Relaxed structures: amorphous Si64B30Ge6 oxide

A learned potential made each cell by melting and quenching, and DFT then relaxed it at 0 K.

A cell of the glass, with its volume free (B10Ge2O63Si22), relaxed in r2SCAN+rVV10:
97
Lattice="11.1888 0 0 0 11.1888 0 0 0 11.1888" pbc="T T T"
O 0.555 0.3 0.32
O 9.164 4.571 0.253
O 0.536 8.121 0.525
O 7.279 6.411 0.688
O 7.471 9.974 0.724
O 4.976 2.848 0.942
O 10.85 3.109 0.866
O 5.256 7.624 0.885
O 2.352 2.177 1.019
Ge 3.375 3.579 1.035
Si 2.015 8.297 1.107
B 5.999 6.522 1.17
Ge 0.686 1.758 1.26
O 2.504 6.824 1.557
B 6.854 10.191 1.756
O 5.395 5.531 1.934
O 1.927 9.249 2.411
O 2.928 4.413 2.51
O 7.422 4.101 2.657
O 0.272 1.331 2.897
Si 2.55 5.947 2.892
O 6.244 10.434 2.87
Si 6.052 4.772 3.209
O 9.956 4.992 3.313
O 4 9.899 3.264
B 2.691 9.541 3.501
O 9.107 2.451 3.604
Si 8.708 4.004 3.642
O 1.132 5.974 3.645
B 5.262 9.965 3.742
O 3.606 6.654 3.918
Si 10.336 1.492 4.047
O 5.178 3.706 4.079
O 6.443 5.976 4.238
O 9.731 0.029 4.427
Si 10.933 5.737 4.395
O 2.117 9.499 4.738
O 10.357 7.138 4.962
O 5.689 9.647 4.975
O 8.19 4.624 5.091
B 7.506 5.836 5.088
O 10.987 2.225 5.321
O 3.223 2.484 5.467
Si 4.41 3.6 5.511
Si 3.692 6.57 5.547
O 9.09 9.26 5.618
B 9.714 10.47 5.573
O 11.103 4.819 5.703
O 7.873 6.92 5.806
O 3.699 5.008 5.891
Si 9.27 7.706 6.024
O 5 7.352 6.097
O 2.409 7.336 6.2
Si 2.346 8.965 6.261
Si 11.039 3.399 6.431
Si 5.226 8.94 6.362
O 1.706 0.635 6.604
O 10.313 10.964 6.706
Si 2.374 2.083 6.811
O 5.352 3.244 6.808
O 3.773 9.526 6.81
O 1.246 3.175 7.197
O 1.153 9.426 7.244
O 9.794 3.295 7.435
O 6.349 9.25 7.446
Si 0.584 10.948 7.378
O 9.632 7.452 7.587
O 3.377 2.113 8.07
Si 4.639 3.102 8.286
B 9.419 2.867 8.671
O 4.258 4.614 8.749
O 8.311 2.076 8.792
O 0.401 0.392 8.852
Si 6.68 9.452 9.024
Si 8.977 7.32 9.065
O 7.047 11.003 9.245
O 7.966 8.54 9.338
O 8.168 5.934 9.367
O 5.437 2.376 9.473
O 10.182 3.206 9.764
O 5.346 9.012 9.829
Si 7.965 0.94 9.927
B 3.875 5.305 9.861
O 4.139 6.651 9.894
O 10.817 9.475 10.006
O 10.162 7.253 10.182
Si 10.881 11.061 10.22
O 9.394 0.421 10.439
B 10.911 8.285 10.649
O 6.652 4.258 10.668
Si 4.449 8.019 10.717
Si 7.861 5.302 10.837
Si 6.054 2.785 10.913
O 3.2 4.676 10.884
B 10.057 3.612 11.063
O 7.208 1.682 11.177
O 3.077 8.774 11.158

A cell of the glass, with its volume free (B10Ge2O63Si22), relaxed in r2SCAN+rVV10:
97
Lattice="11.4732 0 0 0 11.4732 0 0 0 11.4732" pbc="T T T"
O 8.146 5.517 0.011
Si 3.829 10.76 0.045
O 6.93 7.511 0.135
O 8.889 3.108 0.35
O 1.906 5.896 0.312
O 6.983 1.3 0.428
O 10.741 4.941 0.485
B 1.318 0.117 0.579
Si 8.575 1.562 0.594
O 2.624 11.423 0.94
O 9.858 9.858 1.109
O 4.914 10.199 1.089
Si 10.191 11.42 1.097
Ge 0.402 6.045 1.164
O 11.372 7.701 1.197
B 7.443 7.897 1.338
O 0.293 0.135 1.488
O 8.742 7.591 1.67
Si 10.097 8.448 1.838
O 9.18 0.915 2.002
O 6.693 8.6 2.216
Si 5.369 9.485 2.437
O 0.392 5.595 2.86
O 4.141 8.561 2.985
O 10.381 8.729 3.41
O 5.752 10.542 3.605
Si 0.464 5.002 4.34
O 8.29 10.111 4.286
O 3.705 6.398 4.411
Si 4.171 7.933 4.468
O 11.031 3.709 4.637
O 1.975 4.51 4.617
Si 9.422 9.026 4.666
Si 6.854 10.676 4.786
O 5.683 7.892 4.998
O 6.581 3.092 5.114
O 6.925 0.759 5.15
O 8.809 7.614 5.175
B 6.142 1.827 5.444
Si 3.107 5.305 5.427
O 0.081 6.111 5.51
O 3.308 8.849 5.496
O 9.028 2.696 5.787
O 10.332 9.678 5.844
Si 10.623 2.815 5.92
O 7.961 5.227 5.902
O 11.452 1.407 5.964
O 4.107 4.199 6.007
Si 7.745 3.643 6.089
B 6.342 8.44 6.06
O 6.484 9.8 6.125
O 4.99 1.675 6.157
O 1.81 10.902 6.25
O 2.481 2.068 6.277
O 0.886 8.448 6.316
Si 8.226 6.74 6.418
O 2.423 6.169 6.644
Si 2.288 9.401 6.59
Si 1.38 0.954 6.664
Si 3.897 2.742 6.699
Si 0.916 6.741 6.751
B 11.063 9.116 6.811
O 6.925 7.572 6.932
O 10.887 3.55 7.372
O 7.264 3.291 7.613
O 9.277 6.722 7.629
O 10.833 9.038 8.085
O 2.715 9.077 8.099
O 1.274 0.897 8.263
O 3.973 2.986 8.283
O 0.453 6.828 8.252
B 7.688 2.3 8.468
O 9.028 2.093 8.667
Si 10.249 3.157 8.825
B 9.118 6.998 8.973
B 11.307 7.971 9.045
O 6.772 1.501 9.094
O 7.874 6.83 9.53
O 9.652 4.431 9.622
Si 1.154 1.511 9.741
O 10.143 7.464 9.724
Si 2.381 8.597 9.66
O 11.384 2.53 9.77
Si 3.643 3.322 9.834
O 0.804 8.562 9.916
O 2.978 7.122 9.97
O 3.197 4.83 10.089
O 2.445 2.324 10.252
O 4.642 0.29 10.535
Ge 5.867 1.52 10.577
B 2.653 5.967 10.615
O 3.173 9.621 10.608
O 0.979 0.264 10.731
O 4.984 3.024 10.709
B 7.659 6.623 10.853
O 9.591 0.604 11.174
Si 9.379 4.521 11.229

A cell of the glass, with its volume free (B10Ge2O63Si22), relaxed in r2SCAN+rVV10:
97
Lattice="11.2872 0 0 0 11.2872 0 0 0 11.2872" pbc="T T T"
O 0.572 3.467 0.098
O 0.666 0.867 0.197
O 7.647 5.102 0.203
O 7.842 7.695 0.329
Si 6 2.472 0.368
O 2.805 4.84 0.407
O 5.202 3.88 0.455
Si 8.178 6.335 1.114
O 3.072 8.352 1.118
Si 0.582 2.09 1.236
Si 4.172 4.78 1.295
O 9.745 6.035 1.438
O 4.679 6.298 1.488
O 6.08 1.778 1.792
O 5.476 8.849 1.929
O 10.523 2.211 2.001
O 1.959 2.385 1.98
Si 4.265 7.784 2.033
O 7.394 6.298 2.54
O 3.865 4.046 2.702
B 6.517 9.387 2.672
O 6.759 10.707 2.664
O 8.436 1.431 2.887
O 0.546 5.087 2.906
Si 10.222 5.415 2.861
Si 6.898 0.999 2.961
Si 2.785 2.961 3.259
O 9.477 4.052 3.29
B 6.9 7.193 3.437
O 7.284 8.522 3.406
Si 9.633 2.387 3.529
O 3.828 7.643 3.603
O 3.437 1.622 3.876
O 9.988 6.655 3.907
B 1.054 4.843 4.176
O 6.171 1.398 4.35
O 11.044 1.803 4.314
O 5.941 6.803 4.336
O 1.908 3.793 4.35
B 4.661 7.226 4.618
O 8.8 2.424 5.049
Ge 4.626 1.514 5.144
O 0.652 5.61 5.244
Si 10.79 6.794 5.297
O 0.155 8.24 5.626
Si 0.233 1.629 5.829
O 4.184 7.217 5.898
O 4.272 3.013 6.007
O 4.676 0.078 6.15
O 1.782 1.099 6.23
O 8.418 4.689 6.332
Si 8.195 3.057 6.351
O 9.763 6.609 6.532
O 10.893 0.35 6.701
O 6.651 2.811 6.706
O 0.051 3.008 6.69
O 5.539 5.244 6.932
B 9.371 5.396 6.993
Si 5.329 3.656 7.056
O 1.646 9.78 7.14
Si 0.575 8.547 7.164
Si 1.12 0.025 7.31
Si 4.736 6.596 7.295
B 4.651 11.223 7.508
O 8.966 2.496 7.686
O 1.158 7.159 7.754
Si 10.357 3.263 7.937
O 10.059 4.858 8.063
O 5.654 7.646 8.108
O 10.671 9.031 8.136
O 5.382 10.241 8.096
O 3.845 0.769 8.266
O 3.509 6.207 8.275
O 4.883 3.412 8.596
O 1.153 0.404 8.885
Si 2.054 6.482 8.897
Si 5.55 8.961 9.06
O 10.993 2.804 9.349
Ge 4.153 2.05 9.382
O 1.49 5.041 9.439
B 10.194 9.242 9.395
O 9.17 8.476 9.838
O 6.898 9.068 9.927
O 2.675 2.669 10.078
O 4.288 8.852 10.065
O 2.066 7.486 10.159
O 10.733 10.18 10.239
Si 0.823 11.035 10.328
B 10.691 3.38 10.519
B 7.971 8.419 10.46
O 5.202 1.482 10.641
Si 1.998 4.028 10.586
O 2.047 10.072 10.738
Si 2.882 8.706 10.839
O 9.561 3.872 10.957
O 7.483 2.773 11.052
B 8.208 3.91 11.159

A cell of the glass, with its volume free (B12Ge2O66Si22), relaxed in r2SCAN+rVV10:
102
Lattice="11.4982 0 0 0 11.4982 0 0 0 11.4982" pbc="T T T"
B 7.988 1.437 0.004
O 1.933 4.037 0.079
Si 3.547 4.052 0.233
O 9.23 6.426 0.349
O 5.025 8.086 0.296
O 6.681 1.293 0.39
B 3.714 8.506 0.386
O 9.044 0.73 0.522
O 4.31 2.686 0.65
Ge 0.591 3.185 0.718
O 11.48 11.394 0.973
O 10.694 4.106 1.195
O 3.421 9.519 1.243
Si 5.423 1.719 1.329
O 4.018 5.242 1.255
B 8.716 7.177 1.363
O 7.379 7.493 1.419
O 4.57 0.397 1.727
O 1.364 2.598 2.187
B 10.745 4.934 2.285
Si 3.54 10.757 2.273
O 9.55 7.611 2.359
O 6.136 2.543 2.535
O 0.385 5.64 2.53
Si 0.432 11.338 2.502
O 2.039 11.26 2.553
Si 4.216 5.734 2.809
Si 6.613 7.869 2.819
O 5.26 6.987 2.931
O 6.372 9.481 2.918
O 9.63 4.939 3.072
O 11.106 10.127 3.136
B 0.669 2.313 3.333
O 0 1.126 3.418
O 2.787 6.123 3.455
O 1.014 8.035 3.529
O 4.822 4.515 3.677
Si 1.22 6.438 3.667
B 9.081 7.789 3.651
O 4.096 10.353 3.743
Si 6.031 3.473 3.855
O 7.765 7.53 3.95
O 7.387 4.306 4.189
Si 11.388 8.979 4.21
Si 5.655 10.263 4.166
O 0.614 3.215 4.354
Si 8.959 4.492 4.471
O 6.212 0.234 4.565
O 9.979 8.238 4.571
O 9.594 3.092 5.023
O 5.731 2.508 5.109
O 0.606 6.105 5.127
O 5.884 9.278 5.397
B 6.13 1.25 5.487
O 9.429 5.636 5.548
Si 11.106 3.027 5.642
O 0.366 9.661 5.574
Si 10.937 5.769 6.198
O 0.012 1.679 6.353
B 1.212 10.143 6.506
O 11.299 4.254 6.685
O 2.433 9.581 6.715
O 6.451 1.113 6.81
O 4.62 7.424 6.821
B 11.288 0.553 7.043
Ge 5.502 8.932 7.023
O 0.874 11.231 7.252
O 10.98 6.847 7.377
O 10.058 0.275 7.546
B 6.403 2.17 7.702
O 7.033 8.987 7.847
B 3.114 9.698 7.899
O 4.442 10.047 7.872
O 4.853 5.141 8.015
O 7.582 2.809 8.076
O 5.195 2.57 8.247
Si 4.256 6.628 8.184
O 10.495 9.293 8.287
O 2.702 6.736 8.653
Si 10.732 7.751 8.686
Si 9.848 10.701 8.743
B 7.344 9.588 9.045
Si 5.044 3.96 9.107
O 2.5 9.356 9.071
O 8.284 10.573 9.078
O 5.001 7.506 9.31
O 9.377 7.28 9.412
Si 7.819 3.476 9.557
O 8.806 4.754 9.702
O 0.506 7.654 9.688
Si 2.106 7.89 9.666
O 6.372 4.012 10.031
O 10.589 11.279 10.05
O 3.878 4.252 10.159
O 6.779 9.219 10.232
Si 8.607 6.232 10.354
O 8.35 2.306 10.508
O 7.045 6.608 10.463
Si 5.995 7.829 10.526
O 11.346 2.062 11.109
O 2.716 7.88 11.168
Si 10.569 0.652 11.395

A cell of the glass, with its volume free (B10Ge2O65Si23), relaxed in r2SCAN+rVV10:
100
Lattice="10.9964 0 0 0 10.9964 0 0 0 10.9964" pbc="T T T"
Si 8.727 6.963 0.211
O 2.235 7.884 0.152
O 7.11 7.03 0.316
Si 5.012 1.536 0.417
Si 5.896 6.022 0.626
B 5.965 9.847 0.673
O 5.428 0.073 0.964
Si 9.989 0.234 1.101
O 6.53 4.603 1.092
O 0.125 1.341 1.439
O 8.462 0.807 1.494
O 9.023 3.827 1.46
B 2.01 8.088 1.475
O 6.989 9.372 1.458
O 4.515 2.45 1.622
O 4.883 6.616 1.728
O 9.296 6.906 1.734
O 1.445 9.265 1.895
O 9.821 9.898 2.094
Si 7.646 4.206 2.211
O 3.27 4.597 2.411
O 2.363 7.118 2.37
Ge 8.114 10.306 2.43
Si 3.625 6.147 2.639
Si 3.594 3.057 2.781
Si 0.674 1.709 2.93
O 2.162 2.329 2.925
B 8.591 6.689 2.887
O 7.007 3.005 3.051
O 7.861 5.553 3.103
Si 1.341 9.793 3.424
O 10.572 2.703 3.6
O 0.716 0.27 3.666
O 8.569 7.655 3.842
O 2.883 9.918 3.961
O 4.527 2.896 4.115
O 7.715 10.068 4.123
O 4.023 6.289 4.192
O 5.947 8.12 4.229
Si 6.123 2.886 4.406
O 0.544 8.743 4.369
Si 7.466 8.529 4.633
B 10.174 3.119 4.832
O 9.109 3.977 5.008
Si 4.833 7.314 5.11
O 6.709 1.576 5.166
O 6.505 4.161 5.337
Si 3.192 9.796 5.544
O 3.844 8.352 5.833
O 10.865 2.651 5.929
Si 0.441 8.995 5.969
O 4.222 10.963 5.982
Si 7.926 4.23 6.124
O 7.632 8.219 6.235
O 10.133 9.904 6.226
O 0.376 4.902 6.33
O 5.605 6.527 6.27
O 1.788 9.823 6.383
Si 7.284 1.491 6.695
O 0.392 7.551 6.7
B 0.269 3.605 6.81
O 8.32 0.284 6.87
O 7.971 5.648 6.938
Si 6.96 6.94 7.034
O 7.987 2.909 7.086
B 9.248 10.326 7.176
Si 0.849 6.142 7.285
Si 4.811 0.164 7.478
O 2.463 5.935 7.478
O 5.932 1.321 7.59
O 5.598 9.82 7.942
O 0.522 3.272 8.105
O 4.369 4.788 8.266
O 3.495 0.398 8.372
B 3.055 5.122 8.415
O 9.302 9.782 8.423
O 6.47 7.357 8.542
O 0.2 5.806 8.748
O 3.461 8.282 8.915
Ge 5.22 8.525 9.032
O 6.377 4.051 9.26
Si 0.743 4.359 9.31
B 5.258 4.818 9.29
O 0.732 8.909 9.259
O 2.352 4.551 9.472
B 3.252 0.423 9.713
Si 10.21 9.37 9.684
Si 2.254 8.875 9.865
B 6.999 3.086 9.998
O 8.379 3.059 10.043
O 5.012 5.722 10.299
O 2.597 10.397 10.324
O 3.734 1.463 10.433
O 9.411 8.184 10.43
O 9.041 5.576 10.453
O 10.93 3.826 10.592
O 10.277 10.705 10.604
O 6.3 2.12 10.654
O 5.433 9.071 10.67
Si 9.344 4.048 10.882

A cell of the glass, with its volume free (B10Ge2O63Si22), relaxed in r2SCAN+rVV10:
97
Lattice="11.4495 0 0 0 11.4495 0 0 0 11.4495" pbc="T T T"
O 9.268 8.169 0.286
O 2.042 4.807 0.44
O 7.745 6.058 0.609
O 1.001 7.202 0.61
B 8.761 11.265 0.824
B 9.254 2.178 1.022
Si 1.269 10.595 1.018
O 2.436 9.414 1.056
O 9.382 0.889 1.421
Si 8.422 7.332 1.379
O 7.643 10.763 1.424
Si 1.325 8.355 1.697
O 1.718 0.436 1.823
O 9.686 3.194 1.81
O 0.19 9.564 1.77
Si 1.877 4.418 1.998
O 7.177 8.221 1.958
O 2.428 2.922 2.233
O 0.337 4.492 2.555
O 9.438 7.112 2.65
Si 7.406 9.696 2.601
O 2.682 5.566 2.813
Si 1.713 1.62 2.887
Si 10.73 3.348 3.035
O 1.668 7.695 3.124
O 0.173 2 3.261
O 8.773 9.56 3.483
O 6.131 10.149 3.475
B 1.98 6.456 3.603
Si 9.417 8.129 3.947
O 2.474 1.163 4.234
O 9.934 3.663 4.411
O 10.83 8.374 4.674
O 1.6 6.052 4.846
B 5.877 10.146 4.816
O 8.419 7.474 5.029
O 4.889 10.976 5.276
O 2.116 3.425 5.446
O 11.213 10.838 5.414
O 9.988 1.365 5.743
Si 2.249 1.822 5.702
O 6.586 9.366 5.682
B 11.17 0.681 5.823
Si 2.359 4.974 5.797
O 3.956 5.264 5.773
O 6.077 6.79 5.784
O 1.662 8.981 5.793
Si 0.079 9.306 5.799
Si 9.663 2.958 5.852
Si 7.221 7.908 5.993
O 3.705 7.85 6.081
O 0.85 1.301 6.312
O 8.135 3.138 6.364
Si 4.636 6.576 6.44
B 2.705 8.633 6.588
O 3.46 1.461 6.708
Ge 4.852 0.405 6.779
O 6.306 1.336 6.86
O 10.669 3.633 6.938
O 1.826 5.327 7.273
O 10.901 9 7.277
Si 6.985 2.687 7.421
O 7.749 7.966 7.489
O 5.863 3.845 7.597
O 2.783 9.069 7.876
O 4.783 6.376 8.064
O 4.794 10.797 8.163
Si 10.836 3.33 8.518
B 11.142 9.528 8.514
O 0.552 10.59 8.654
Si 1.959 4.766 8.773
Ge 5.054 4.795 8.805
B 7.775 7.885 8.829
O 7.591 2.406 8.899
Si 3.655 9.934 8.927
O 10.22 1.867 9.011
O 0.909 3.549 8.97
O 3.443 4.188 9.115
O 9.666 4.135 9.383
O 7.632 6.664 9.433
O 7.984 9.025 9.563
O 10.573 8.968 9.624
Si 8.943 2.677 9.723
O 1.518 6.022 9.692
O 2.649 10.96 9.68
B 1.288 10.88 9.777
O 4.303 8.951 10.012
O 5.957 4.896 10.305
Si 9.266 9.233 10.529
B 4.476 7.806 10.722
Si 6.781 6.241 10.751
O 0.723 11.026 11.011
O 3.461 6.984 11.13
O 5.745 7.439 11.052
O 9.251 10.743 11.12
Si 2.018 6.281 11.199
O 8.647 2.439 11.269
